Computed properties of K2Au2ZrTe4 (C222)

This crystal was built from K2Ag2ZrTe4 (C222; itself a constructed crystal) by replacing Ag by Au.

Method
We optimised the atoms and lattice with plane-wave HSE06 in VASP, keeping the symmetry. For comparison we relaxed it with r2SCAN (VASP), the machine-learned potential SevenNet-l3i5 and revTPSS (VASP).

Computing times, on virtual CPUs of a shared Intel Xeon server
Method | k-points | One run
HSE06 (VASP) | 2×2×2 | 4.7 min on 4 CPUs
r2SCAN (VASP) | 4×4×4 | 3.6 min on 2 CPUs
revTPSS (VASP) | 4×4×4 | 4.1 min on 2 CPUs
SCAN+rVV10 (VASP) | 4×4×4 | 4.4 min on 6 CPUs
RS-DDH (VASP) | 2×2×2 | 2.4 min on 4 CPUs
SevenNet-l3i5 | n/a | under 1 s on 1 CPU
One run is the wall time to compute the 9-atom cell from scratch, at fixed geometry with those k-points, plus any analysis of its bands, orbitals and charges, which differs between methods. One run of RS-DDH (VASP) leaves out the run for its permittivity. Semilocal runs correct the energies, forces and stresses of HSE06 (VASP) for a coarse k-mesh, and a single run's time leaves them out.

Spin-orbit coupling is left out of the properties listed below, though the crystal holds Te. The HSE06 k-mesh is coarse, which can put its gap about 0.1 eV off.

Structure
{"space_group": "C222 (No. 21)", "abc_angstrom": [6.382, 14.712, 6.381], "angles": [90, 90, 90], "sites": [["K", "4k", 0.25, 0.25, 0.2476], ["Zr", "2b", 0, 0.5, 0], ["Au", "2a", 0, 0, 0], ["Au", "2c", 0, 0.5, 0.5], ["Te", "8l", 0.2462, 0.6109, 0.2463]]}

Stability
At 0 K, PBEsol in the program GPAW finds no imaginary vibration at the zone centre, though SevenNet-l3i5 finds almost no stiffness against one strain.

Properties
Band gap (eV): HSE06 gives 1.72, r2SCAN gives 1.31, revTPSS gives 1.12
Formation energy (eV/atom): HSE06 gives −0.868, r2SCAN gives −0.874, SevenNet-l3i5 gives −0.786, revTPSS gives −0.716
Volume per atom (Å³): HSE06 gives 33.29, r2SCAN gives 33.00, SevenNet-l3i5 gives 34.70, revTPSS gives 32.48
Bulk modulus (GPa): HSE06 gives 23, r2SCAN gives 25
Harmonic-mean electron mass (m_e): r2SCAN gives 0.344
Harmonic-mean hole mass (m_e): r2SCAN gives 0.70

In HSE06 the gap is indirect; the valence edge is mainly Te p; the conduction edge is mainly Te s and Au s.